Relaxed structures from a DFT study of the etch step (*Si)2SiBr2 + HBr(g) → (*Si)SiBr3 + *SiH (HBr breaking the Si-Si back bond; once the site has reacted with 1 Br2) on Si(100)-(2×1), with one Br on each dimer atom

They can include metastable forms and reference structures, such as a clean host or a free molecule. Learned potentials proposed many of the starting structures, and made any amorphous part.

A slab (Br10H16Si56), relaxed in r2SCAN+rVV10 with the first 32 atoms held:
82
Lattice="10.8715 0 0 0 10.8715 0 0 0 27.5" pbc="T T F"
H 0.806 0.806 6.004
H 6.24 0.804 6
H 1.912 1.912 6.004
H 7.349 1.914 6
H 3.524 3.524 6.004
H 8.958 3.522 6
H 4.63 4.63 6.004
H 10.067 4.632 6
H 0.804 6.24 6
H 6.242 6.242 6.004
H 1.914 7.349 6
H 7.348 7.348 6.004
H 3.522 8.958 6
H 8.959 8.959 6.004
H 4.632 10.067 6
H 10.066 10.066 6.004
Si 0 0 6.927
Si 5.436 0 6.927
Si 2.718 2.718 6.927
Si 8.154 2.718 6.927
Si 0 5.436 6.927
Si 5.436 5.436 6.927
Si 2.718 8.154 6.927
Si 8.154 8.154 6.927
Si 4.077 1.359 8.286
Si 9.513 1.359 8.286
Si 1.359 4.077 8.286
Si 6.795 4.077 8.286
Si 4.077 6.795 8.286
Si 9.513 6.795 8.286
Si 1.359 9.513 8.286
Si 6.795 9.513 8.286
Si 8.127 0.028 9.648
Si 5.463 2.688 9.631
Si 10.857 2.734 9.644
Si 8.156 5.43 9.631
Si 2.702 5.465 9.646
Si 0.01 8.147 9.638
Si 2.746 10.846 9.633
Si 5.426 8.148 9.668
Si 1.381 1.352 10.921
Si 4.101 4.076 10.906
Si 9.501 9.517 10.932
Si 9.486 4.092 11.031
Si 6.804 6.766 10.992
Si 6.77 1.352 11.084
Si 1.357 6.823 11.061
Si 4.081 9.515 11.069
Si 2.757 2.726 12.222
Si 0.03 10.856 12.237
Si 5.482 5.317 12.316
Si 8.136 8.191 12.293
Si 8.147 2.736 12.437
Si 10.804 5.493 12.401
Si 5.396 0.005 12.495
Si 2.714 8.176 12.475
Si 1.322 4.002 13.541
Si 9.567 1.306 13.635
Si 4.193 6.725 13.654
Si 3.988 1.454 13.774
Si 9.447 6.899 13.754
Si 6.824 9.482 13.802
Si 1.288 9.585 13.785
Si 6.776 4.028 13.879
Si 2.747 5.308 14.803
Si 0.433 2.285 14.854
Si 8.682 10.436 14.913
Si 2.123 0.581 14.957
Si 7.689 5.946 14.977
Si 5.937 7.607 14.957
Si 10.33 8.719 15
Si 5.506 2.507 15.299
Br 5.491 0.287 16.086
Br 1.677 6.543 16.262
Br 3.672 3.885 16.366
Br 10.824 3.135 16.853
Br 8.611 0.328 16.999
Br 2.308 0.204 17.149
Br 8.408 5.904 17.078
Br 5.259 7.888 17.064
Br 6.609 3.118 17.245
Br 10.562 8.6 17.235

A slab (Br11H17Si56), relaxed in r2SCAN+rVV10 with the first 32 atoms held:
84
Lattice="10.8715 0 0 0 10.8715 0 0 0 27.5" pbc="T T F"
H 0.806 0.806 6.004
H 6.24 0.804 6
H 1.912 1.912 6.004
H 7.349 1.914 6
H 3.524 3.524 6.004
H 8.958 3.522 6
H 4.63 4.63 6.004
H 10.067 4.632 6
H 0.804 6.24 6
H 6.242 6.242 6.004
H 1.914 7.349 6
H 7.348 7.348 6.004
H 3.522 8.958 6
H 8.959 8.959 6.004
H 4.632 10.067 6
H 10.066 10.066 6.004
Si 0 0 6.927
Si 5.436 0 6.927
Si 2.718 2.718 6.927
Si 8.154 2.718 6.927
Si 0 5.436 6.927
Si 5.436 5.436 6.927
Si 2.718 8.154 6.927
Si 8.154 8.154 6.927
Si 4.077 1.359 8.286
Si 9.513 1.359 8.286
Si 1.359 4.077 8.286
Si 6.795 4.077 8.286
Si 4.077 6.795 8.286
Si 9.513 6.795 8.286
Si 1.359 9.513 8.286
Si 6.795 9.513 8.286
Si 8.127 0.029 9.648
Si 5.463 2.689 9.63
Si 10.855 2.735 9.644
Si 8.157 5.43 9.632
Si 2.701 5.465 9.646
Si 0.01 8.146 9.637
Si 2.746 10.846 9.633
Si 5.426 8.147 9.668
Si 1.379 1.352 10.919
Si 4.101 4.077 10.905
Si 9.502 9.517 10.931
Si 9.486 4.091 11.034
Si 6.804 6.766 10.993
Si 6.77 1.354 11.083
Si 1.356 6.822 11.061
Si 4.082 9.513 11.067
Si 2.754 2.727 12.217
Si 0.029 10.856 12.237
Si 5.48 5.318 12.316
Si 8.139 8.191 12.293
Si 8.146 2.736 12.442
Si 10.806 5.492 12.403
Si 5.396 0.004 12.49
Si 2.714 8.175 12.474
Si 1.325 4.003 13.544
Si 9.568 1.305 13.638
Si 4.193 6.728 13.655
Si 3.987 1.454 13.762
Si 9.45 6.899 13.756
Si 6.828 9.485 13.795
Si 1.289 9.586 13.783
Si 6.777 4.035 13.884
Si 2.753 5.307 14.808
Si 0.434 2.286 14.856
Si 8.685 10.434 14.916
Si 2.125 0.582 14.955
Si 7.685 5.958 14.981
Si 5.935 7.619 14.953
Si 10.336 8.717 15.001
Si 5.494 2.515 15.289
Br 5.492 0.315 16.094
Br 1.699 6.521 16.292
Br 3.687 3.862 16.365
Br 10.821 3.136 16.852
Br 8.612 0.312 17.006
Br 2.312 0.206 17.146
Br 8.392 5.932 17.088
Br 5.256 7.908 17.054
Br 10.581 8.595 17.232
Br 6.645 3.119 17.254
H 5.506 4.721 18.858
Br 4.728 5.332 19.893

A slab (Br11H17Si56), relaxed in r2SCAN+rVV10 with the first 32 atoms held:
84
Lattice="10.8715 0 0 0 10.8715 0 0 0 27.5" pbc="T T F"
H 0.806 0.806 6.004
H 6.24 0.804 6
H 1.912 1.912 6.004
H 7.349 1.914 6
H 3.524 3.524 6.004
H 8.958 3.522 6
H 4.63 4.63 6.004
H 10.067 4.632 6
H 0.804 6.24 6
H 6.242 6.242 6.004
H 1.914 7.349 6
H 7.348 7.348 6.004
H 3.522 8.958 6
H 8.959 8.959 6.004
H 4.632 10.067 6
H 10.066 10.066 6.004
Si 0 0 6.927
Si 5.436 0 6.927
Si 2.718 2.718 6.927
Si 8.154 2.718 6.927
Si 0 5.436 6.927
Si 5.436 5.436 6.927
Si 2.718 8.154 6.927
Si 8.154 8.154 6.927
Si 4.077 1.359 8.286
Si 9.513 1.359 8.286
Si 1.359 4.077 8.286
Si 6.795 4.077 8.286
Si 4.077 6.795 8.286
Si 9.513 6.795 8.286
Si 1.359 9.513 8.286
Si 6.795 9.513 8.286
Si 8.127 0.028 9.649
Si 5.463 2.688 9.63
Si 10.856 2.735 9.645
Si 8.156 5.431 9.631
Si 2.701 5.466 9.646
Si 0.01 8.146 9.637
Si 2.745 10.846 9.633
Si 5.425 8.15 9.669
Si 1.38 1.351 10.92
Si 4.102 4.077 10.905
Si 9.502 9.518 10.933
Si 9.485 4.092 11.031
Si 6.803 6.765 10.991
Si 6.769 1.354 11.084
Si 1.357 6.825 11.061
Si 4.081 9.517 11.069
Si 2.758 2.725 12.218
Si 0.031 10.857 12.239
Si 5.481 5.317 12.318
Si 8.137 8.19 12.291
Si 8.146 2.737 12.438
Si 10.806 5.493 12.401
Si 5.396 0.007 12.496
Si 2.715 8.178 12.475
Si 1.326 4.001 13.539
Si 9.566 1.306 13.636
Si 4.194 6.731 13.654
Si 3.993 1.461 13.774
Si 9.447 6.898 13.752
Si 6.826 9.482 13.799
Si 1.288 9.586 13.788
Si 6.776 4.03 13.882
Si 2.749 5.31 14.799
Si 0.43 2.289 14.853
Si 8.68 10.438 14.916
Si 2.124 0.587 14.951
Si 7.689 5.948 14.979
Si 5.939 7.61 14.958
Si 10.328 8.72 14.997
Si 5.511 2.511 15.307
Br 5.489 0.287 16.086
Br 1.658 6.524 16.259
Br 3.705 3.912 16.368
Br 10.823 3.137 16.853
Br 8.611 0.318 17.003
Br 8.406 5.915 17.081
Br 5.253 7.882 17.064
Br 2.308 0.246 17.161
Br 10.572 8.6 17.232
Br 6.624 3.104 17.252
H 2.496 8.778 18.556
Br 2.631 8.072 19.785

A slab (Br11H17Si56), relaxed in r2SCAN+rVV10 with the first 32 atoms held:
84
Lattice="10.8715 0 0 0 10.8715 0 0 0 27.5" pbc="T T F"
H 0.806 0.806 6.004
H 6.24 0.804 6
H 1.912 1.912 6.004
H 7.349 1.914 6
H 3.524 3.524 6.004
H 8.958 3.522 6
H 4.63 4.63 6.004
H 10.067 4.632 6
H 0.804 6.24 6
H 6.242 6.242 6.004
H 1.914 7.349 6
H 7.348 7.348 6.004
H 3.522 8.958 6
H 8.959 8.959 6.004
H 4.632 10.067 6
H 10.066 10.066 6.004
Si 0 0 6.927
Si 5.436 0 6.927
Si 2.718 2.718 6.927
Si 8.154 2.718 6.927
Si 0 5.436 6.927
Si 5.436 5.436 6.927
Si 2.718 8.154 6.927
Si 8.154 8.154 6.927
Si 4.077 1.359 8.286
Si 9.513 1.359 8.286
Si 1.359 4.077 8.286
Si 6.795 4.077 8.286
Si 4.077 6.795 8.286
Si 9.513 6.795 8.286
Si 1.359 9.513 8.286
Si 6.795 9.513 8.286
Si 8.126 0.028 9.648
Si 5.463 2.688 9.63
Si 10.856 2.735 9.644
Si 8.156 5.431 9.631
Si 2.701 5.465 9.646
Si 0.009 8.147 9.637
Si 2.747 10.845 9.632
Si 5.425 8.148 9.669
Si 1.381 1.352 10.919
Si 4.102 4.076 10.905
Si 9.5 9.516 10.933
Si 9.485 4.093 11.031
Si 6.804 6.766 10.992
Si 6.769 1.352 11.084
Si 1.356 6.823 11.061
Si 4.081 9.516 11.069
Si 2.758 2.725 12.218
Si 0.03 10.854 12.235
Si 5.483 5.317 12.316
Si 8.135 8.191 12.296
Si 8.145 2.738 12.437
Si 10.803 5.495 12.401
Si 5.395 0.006 12.497
Si 2.714 8.176 12.475
Si 1.323 4.002 13.534
Si 9.564 1.304 13.63
Si 4.192 6.725 13.653
Si 3.987 1.456 13.775
Si 9.446 6.9 13.756
Si 6.822 9.481 13.804
Si 1.287 9.585 13.785
Si 6.776 4.029 13.883
Si 0.432 2.283 14.841
Si 2.745 5.309 14.8
Si 8.682 10.437 14.912
Si 2.123 0.581 14.956
Si 7.687 5.947 14.983
Si 5.934 7.606 14.959
Si 10.33 8.72 15.002
Si 5.501 2.512 15.304
Br 5.489 0.291 16.09
Br 1.666 6.544 16.249
Br 3.666 3.89 16.369
Br 10.817 3.158 16.831
Br 8.614 0.336 16.996
Br 8.413 5.91 17.082
Br 5.247 7.886 17.064
Br 2.302 0.215 17.151
Br 10.561 8.6 17.237
Br 6.602 3.123 17.253
H 10.802 4.249 19.73
Br 0.348 5.592 19.917

A slab (Br11H17Si56), relaxed in r2SCAN+rVV10 with the first 32 atoms held:
84
Lattice="10.8715 0 0 0 10.8715 0 0 0 27.5" pbc="T T F"
H 0.806 0.806 6.004
H 6.24 0.804 6
H 1.912 1.912 6.004
H 7.349 1.914 6
H 3.524 3.524 6.004
H 8.958 3.522 6
H 4.63 4.63 6.004
H 10.067 4.632 6
H 0.804 6.24 6
H 6.242 6.242 6.004
H 1.914 7.349 6
H 7.348 7.348 6.004
H 3.522 8.958 6
H 8.959 8.959 6.004
H 4.632 10.067 6
H 10.066 10.066 6.004
Si 0 0 6.927
Si 5.436 0 6.927
Si 2.718 2.718 6.927
Si 8.154 2.718 6.927
Si 0 5.436 6.927
Si 5.436 5.436 6.927
Si 2.718 8.154 6.927
Si 8.154 8.154 6.927
Si 4.077 1.359 8.286
Si 9.513 1.359 8.286
Si 1.359 4.077 8.286
Si 6.795 4.077 8.286
Si 4.077 6.795 8.286
Si 9.513 6.795 8.286
Si 1.359 9.513 8.286
Si 6.795 9.513 8.286
Si 8.127 0.028 9.647
Si 5.464 2.688 9.631
Si 10.855 2.736 9.645
Si 8.155 5.431 9.631
Si 2.702 5.465 9.646
Si 0.01 8.147 9.637
Si 2.746 10.845 9.633
Si 5.426 8.147 9.669
Si 1.38 1.352 10.919
Si 4.104 4.078 10.905
Si 9.501 9.517 10.931
Si 9.483 4.093 11.031
Si 6.803 6.765 10.995
Si 6.77 1.352 11.084
Si 1.357 6.824 11.06
Si 4.081 9.514 11.069
Si 2.758 2.728 12.216
Si 0.03 10.854 12.235
Si 5.482 5.316 12.322
Si 8.137 8.192 12.295
Si 8.145 2.735 12.439
Si 10.802 5.496 12.398
Si 5.397 0.004 12.494
Si 2.715 8.175 12.476
Si 1.322 4.007 13.532
Si 9.57 1.307 13.631
Si 4.195 6.728 13.661
Si 3.988 1.454 13.765
Si 9.448 6.901 13.755
Si 6.827 9.484 13.804
Si 1.287 9.584 13.784
Si 6.78 4.029 13.888
Si 0.439 2.289 14.844
Si 2.742 5.313 14.801
Si 8.684 10.443 14.915
Si 2.126 0.581 14.95
Si 7.694 5.947 14.986
Si 5.942 7.609 14.963
Si 10.33 8.722 15.004
Si 5.493 2.51 15.297
Br 5.499 0.307 16.096
Br 1.677 6.542 16.268
Br 3.65 3.87 16.357
Br 10.843 3.133 16.846
Br 8.623 0.346 17.002
Br 2.309 0.202 17.142
Br 8.424 5.888 17.082
Br 5.272 7.901 17.071
Br 10.554 8.599 17.236
Br 6.555 3.148 17.286
H 8.439 2.87 19.007
Br 9.169 3.225 20.18

A slab (Br11H17Si56), relaxed in r2SCAN+rVV10 with the first 32 atoms held:
84
Lattice="10.8715 0 0 0 10.8715 0 0 0 27.5" pbc="T T F"
H 0.806 0.806 6.004
H 6.24 0.804 6
H 1.912 1.912 6.004
H 7.349 1.914 6
H 3.524 3.524 6.004
H 8.958 3.522 6
H 4.63 4.63 6.004
H 10.067 4.632 6
H 0.804 6.24 6
H 6.242 6.242 6.004
H 1.914 7.349 6
H 7.348 7.348 6.004
H 3.522 8.958 6
H 8.959 8.959 6.004
H 4.632 10.067 6
H 10.066 10.066 6.004
Si 0 0 6.927
Si 5.436 0 6.927
Si 2.718 2.718 6.927
Si 8.154 2.718 6.927
Si 0 5.436 6.927
Si 5.436 5.436 6.927
Si 2.718 8.154 6.927
Si 8.154 8.154 6.927
Si 4.077 1.359 8.286
Si 9.513 1.359 8.286
Si 1.359 4.077 8.286
Si 6.795 4.077 8.286
Si 4.077 6.795 8.286
Si 9.513 6.795 8.286
Si 1.359 9.513 8.286
Si 6.795 9.513 8.286
Si 8.134 0.017 9.648
Si 5.47 2.686 9.646
Si 10.858 2.734 9.639
Si 8.154 5.423 9.646
Si 2.693 5.46 9.635
Si 0.018 8.13 9.646
Si 5.422 8.169 9.635
Si 2.739 10.868 9.643
Si 4.092 4.092 10.898
Si 9.514 9.512 10.934
Si 1.363 1.376 10.951
Si 9.483 4.045 11.046
Si 6.774 6.795 10.956
Si 4.113 9.54 11.038
Si 6.802 1.348 11.098
Si 1.37 6.797 11.075
Si 10.849 0.028 12.26
Si 2.794 2.744 12.263
Si 5.392 5.432 12.276
Si 8.143 8.161 12.263
Si 10.842 5.41 12.424
Si 2.743 8.221 12.404
Si 8.169 2.689 12.503
Si 5.464 10.845 12.504
Si 1.067 3.638 13.498
Si 3.992 1.375 13.731
Si 6.727 4.139 13.712
Si 4.106 6.811 13.683
Si 9.429 6.808 13.686
Si 1.326 9.611 13.674
Si 9.601 1.286 13.81
Si 6.9 9.436 13.819
H 3.164 5.995 14.494
Si 10.494 8.53 14.841
Si 2.139 0.563 14.948
Si 7.642 5.917 14.944
Si 5.262 2.852 15.016
Si 5.921 7.624 14.96
Si 8.804 10.246 15.017
Si 0.423 2.246 15.16
Br 3.935 4.087 16.315
Br 6.493 1.638 16.402
Br 0.442 7.71 16.753
Br 2.759 0.032 17.032
Br 8.182 5.313 17.016
Br 5.383 8.101 17.064
Br 8.803 10.414 17.257
Br 0.585 3.648 18.511
Br 2.917 6.227 19.336
Si 2.068 4.308 19.993
Br 3.668 2.816 20.138
Br 1.102 4.562 21.944

A slab (Br11H17Si56), relaxed in r2SCAN+rVV10 with the first 32 atoms held:
84
Lattice="10.8715 0 0 0 10.8715 0 0 0 27.5" pbc="T T F"
H 0.806 0.806 6.004
H 6.24 0.804 6
H 1.912 1.912 6.004
H 7.349 1.914 6
H 3.524 3.524 6.004
H 8.958 3.522 6
H 4.63 4.63 6.004
H 10.067 4.632 6
H 0.804 6.24 6
H 6.242 6.242 6.004
H 1.914 7.349 6
H 7.348 7.348 6.004
H 3.522 8.958 6
H 8.959 8.959 6.004
H 4.632 10.067 6
H 10.066 10.066 6.004
Si 0 0 6.927
Si 5.436 0 6.927
Si 2.718 2.718 6.927
Si 8.154 2.718 6.927
Si 0 5.436 6.927
Si 5.436 5.436 6.927
Si 2.718 8.154 6.927
Si 8.154 8.154 6.927
Si 4.077 1.359 8.286
Si 9.513 1.359 8.286
Si 1.359 4.077 8.286
Si 6.795 4.077 8.286
Si 4.077 6.795 8.286
Si 9.513 6.795 8.286
Si 1.359 9.513 8.286
Si 6.795 9.513 8.286
Si 8.127 0.028 9.648
Si 5.462 2.689 9.631
Si 10.855 2.735 9.644
Si 8.156 5.43 9.632
Si 2.702 5.466 9.646
Si 0.01 8.146 9.638
Si 2.746 10.846 9.632
Si 5.426 8.147 9.668
Si 1.377 1.351 10.918
Si 4.101 4.077 10.906
Si 9.502 9.517 10.932
Si 9.486 4.092 11.033
Si 6.804 6.764 10.993
Si 6.771 1.353 11.083
Si 1.357 6.822 11.063
Si 4.081 9.515 11.067
Si 2.751 2.727 12.215
Si 0.029 10.855 12.239
Si 5.479 5.318 12.32
Si 8.139 8.189 12.291
Si 8.148 2.734 12.441
Si 10.805 5.492 12.403
Si 5.397 0.006 12.491
Si 2.715 8.177 12.474
Si 1.322 4 13.544
Si 9.569 1.305 13.641
Si 4.192 6.73 13.658
Si 3.984 1.457 13.761
Si 9.449 6.9 13.755
Si 6.828 9.481 13.795
Si 1.29 9.587 13.785
Si 6.781 4.033 13.883
Si 2.748 5.309 14.802
Si 0.436 2.283 14.86
Si 8.683 10.433 14.917
Si 2.128 0.58 14.958
Si 7.688 5.954 14.981
Si 5.936 7.615 14.96
Si 10.336 8.718 15.003
Si 5.497 2.514 15.286
Br 5.504 0.301 16.055
Br 1.683 6.531 16.273
Br 3.695 3.892 16.365
Br 10.829 3.124 16.862
Br 8.607 0.308 17.009
Br 2.341 0.205 17.145
Br 8.404 5.902 17.082
Br 5.275 7.931 17.065
Br 10.575 8.598 17.235
Br 6.608 3.106 17.277
H 5.9 1.288 18.918
Br 5.519 0.333 19.915

A slab (Br11H17Si56), relaxed in r2SCAN+rVV10 with the first 32 atoms held:
84
Lattice="10.8715 0 0 0 10.8715 0 0 0 27.5" pbc="T T F"
H 0.806 0.806 6.004
H 6.24 0.804 6
H 1.912 1.912 6.004
H 7.349 1.914 6
H 3.524 3.524 6.004
H 8.958 3.522 6
H 4.63 4.63 6.004
H 10.067 4.632 6
H 0.804 6.24 6
H 6.242 6.242 6.004
H 1.914 7.349 6
H 7.348 7.348 6.004
H 3.522 8.958 6
H 8.959 8.959 6.004
H 4.632 10.067 6
H 10.066 10.066 6.004
Si 0 0 6.927
Si 5.436 0 6.927
Si 2.718 2.718 6.927
Si 8.154 2.718 6.927
Si 0 5.436 6.927
Si 5.436 5.436 6.927
Si 2.718 8.154 6.927
Si 8.154 8.154 6.927
Si 4.077 1.359 8.286
Si 9.513 1.359 8.286
Si 1.359 4.077 8.286
Si 6.795 4.077 8.286
Si 4.077 6.795 8.286
Si 9.513 6.795 8.286
Si 1.359 9.513 8.286
Si 6.795 9.513 8.286
Si 8.127 0.028 9.649
Si 5.463 2.688 9.63
Si 10.856 2.735 9.645
Si 8.156 5.431 9.631
Si 2.701 5.466 9.646
Si 0.01 8.146 9.637
Si 2.746 10.845 9.633
Si 5.425 8.15 9.669
Si 1.38 1.351 10.92
Si 4.102 4.077 10.905
Si 9.501 9.518 10.933
Si 9.485 4.091 11.031
Si 6.803 6.765 10.991
Si 6.769 1.353 11.084
Si 1.357 6.825 11.061
Si 4.082 9.517 11.069
Si 2.758 2.725 12.217
Si 0.03 10.857 12.239
Si 5.481 5.317 12.318
Si 8.137 8.19 12.291
Si 8.146 2.737 12.439
Si 10.806 5.494 12.401
Si 5.396 0.007 12.496
Si 2.714 8.178 12.475
Si 1.325 4 13.538
Si 9.566 1.305 13.636
Si 4.194 6.731 13.654
Si 3.993 1.461 13.774
Si 9.447 6.898 13.753
Si 6.826 9.482 13.8
Si 1.288 9.586 13.787
Si 6.776 4.03 13.882
Si 2.749 5.309 14.797
Si 0.431 2.289 14.853
Si 8.681 10.438 14.916
Si 2.125 0.588 14.951
Si 7.689 5.948 14.98
Si 5.938 7.61 14.959
Si 10.329 8.72 14.997
Si 5.512 2.511 15.307
Br 5.49 0.287 16.085
Br 1.655 6.521 16.257
Br 3.704 3.912 16.367
Br 10.825 3.136 16.853
Br 8.612 0.318 17.004
Br 8.406 5.915 17.082
Br 5.251 7.883 17.065
Br 2.31 0.243 17.158
Br 10.573 8.6 17.233
Br 6.623 3.103 17.252
H 2.456 8.727 18.538
Br 2.645 8.123 19.814

A slab (Br11H17Si56), relaxed in r2SCAN+rVV10 with the first 32 atoms held:
84
Lattice="10.8715 0 0 0 10.8715 0 0 0 27.5" pbc="T T F"
H 0.806 0.806 6.004
H 6.24 0.804 6
H 1.912 1.912 6.004
H 7.349 1.914 6
H 3.524 3.524 6.004
H 8.958 3.522 6
H 4.63 4.63 6.004
H 10.067 4.632 6
H 0.804 6.24 6
H 6.242 6.242 6.004
H 1.914 7.349 6
H 7.348 7.348 6.004
H 3.522 8.958 6
H 8.959 8.959 6.004
H 4.632 10.067 6
H 10.066 10.066 6.004
Si 0 0 6.927
Si 5.436 0 6.927
Si 2.718 2.718 6.927
Si 8.154 2.718 6.927
Si 0 5.436 6.927
Si 5.436 5.436 6.927
Si 2.718 8.154 6.927
Si 8.154 8.154 6.927
Si 4.077 1.359 8.286
Si 9.513 1.359 8.286
Si 1.359 4.077 8.286
Si 6.795 4.077 8.286
Si 4.077 6.795 8.286
Si 9.513 6.795 8.286
Si 1.359 9.513 8.286
Si 6.795 9.513 8.286
Si 8.127 0.028 9.648
Si 5.463 2.688 9.631
Si 10.857 2.735 9.644
Si 8.156 5.43 9.631
Si 2.702 5.465 9.646
Si 0.01 8.147 9.638
Si 2.746 10.845 9.633
Si 5.425 8.148 9.668
Si 1.381 1.352 10.921
Si 4.102 4.076 10.905
Si 9.501 9.517 10.933
Si 9.486 4.092 11.031
Si 6.803 6.766 10.992
Si 6.769 1.352 11.084
Si 1.356 6.823 11.061
Si 4.081 9.515 11.069
Si 2.758 2.725 12.22
Si 0.03 10.856 12.239
Si 5.481 5.317 12.316
Si 8.136 8.191 12.294
Si 8.146 2.737 12.437
Si 10.805 5.493 12.4
Si 5.396 0.005 12.496
Si 2.715 8.176 12.475
Si 1.323 4.001 13.538
Si 9.564 1.306 13.635
Si 4.192 6.726 13.655
Si 3.99 1.455 13.774
Si 9.447 6.899 13.753
Si 6.824 9.481 13.802
Si 1.287 9.584 13.787
Si 6.775 4.029 13.879
Si 2.748 5.305 14.802
Si 0.428 2.289 14.852
Si 8.679 10.437 14.915
Si 2.12 0.585 14.951
Si 7.689 5.946 14.978
Si 5.937 7.607 14.956
Si 10.328 8.719 15
Si 5.507 2.507 15.302
Br 5.484 0.284 16.091
Br 1.662 6.527 16.259
Br 3.681 3.89 16.368
Br 10.817 3.137 16.85
Br 8.606 0.32 17.002
Br 8.408 5.911 17.078
Br 5.255 7.876 17.064
Br 2.299 0.243 17.16
Br 6.62 3.115 17.239
Br 10.57 8.602 17.235
H 2.525 8.769 18.534
Br 2.633 8.148 19.812

A slab (Br11H17Si56), relaxed in r2SCAN+rVV10 with the first 32 atoms held:
84
Lattice="10.8715 0 0 0 10.8715 0 0 0 27.5" pbc="T T F"
H 0.806 0.806 6.004
H 6.24 0.804 6
H 1.912 1.912 6.004
H 7.349 1.914 6
H 3.524 3.524 6.004
H 8.958 3.522 6
H 4.63 4.63 6.004
H 10.067 4.632 6
H 0.804 6.24 6
H 6.242 6.242 6.004
H 1.914 7.349 6
H 7.348 7.348 6.004
H 3.522 8.958 6
H 8.959 8.959 6.004
H 4.632 10.067 6
H 10.066 10.066 6.004
Si 0 0 6.927
Si 5.436 0 6.927
Si 2.718 2.718 6.927
Si 8.154 2.718 6.927
Si 0 5.436 6.927
Si 5.436 5.436 6.927
Si 2.718 8.154 6.927
Si 8.154 8.154 6.927
Si 4.077 1.359 8.286
Si 9.513 1.359 8.286
Si 1.359 4.077 8.286
Si 6.795 4.077 8.286
Si 4.077 6.795 8.286
Si 9.513 6.795 8.286
Si 1.359 9.513 8.286
Si 6.795 9.513 8.286
Si 8.126 0.028 9.648
Si 5.462 2.688 9.631
Si 10.857 2.734 9.645
Si 8.157 5.43 9.63
Si 2.701 5.465 9.646
Si 0.009 8.147 9.638
Si 2.746 10.847 9.633
Si 5.425 8.148 9.669
Si 1.383 1.353 10.922
Si 4.101 4.075 10.905
Si 9.501 9.517 10.933
Si 9.485 4.092 11.03
Si 6.805 6.765 10.99
Si 6.769 1.351 11.084
Si 1.356 6.823 11.061
Si 4.08 9.517 11.069
Si 2.757 2.729 12.225
Si 0.031 10.855 12.237
Si 5.485 5.314 12.313
Si 8.134 8.193 12.294
Si 8.147 2.735 12.436
Si 10.803 5.493 12.399
Si 5.394 0.007 12.498
Si 2.714 8.177 12.474
Si 1.317 4.003 13.541
Si 9.57 1.308 13.633
Si 4.197 6.726 13.645
Si 3.982 1.454 13.78
Si 9.442 6.895 13.752
Si 6.821 9.482 13.804
Si 1.286 9.584 13.787
Si 6.773 4.021 13.881
Si 2.748 5.315 14.791
Si 0.43 2.289 14.861
Si 8.68 10.441 14.91
Si 2.117 0.58 14.961
Si 7.683 5.941 14.973
Si 5.936 7.605 14.957
Si 10.322 8.716 14.995
Si 5.499 2.504 15.309
Br 5.496 0.272 16.077
Br 1.702 6.607 16.221
Br 3.655 3.911 16.369
Br 10.848 3.153 16.858
Br 8.625 0.355 16.987
Br 2.306 0.192 17.15
Br 8.385 5.868 17.08
Br 5.264 7.881 17.066
Br 10.525 8.6 17.249
Br 6.562 3.101 17.272
H 0.004 6.416 18.678
Br 0.224 5.585 19.817
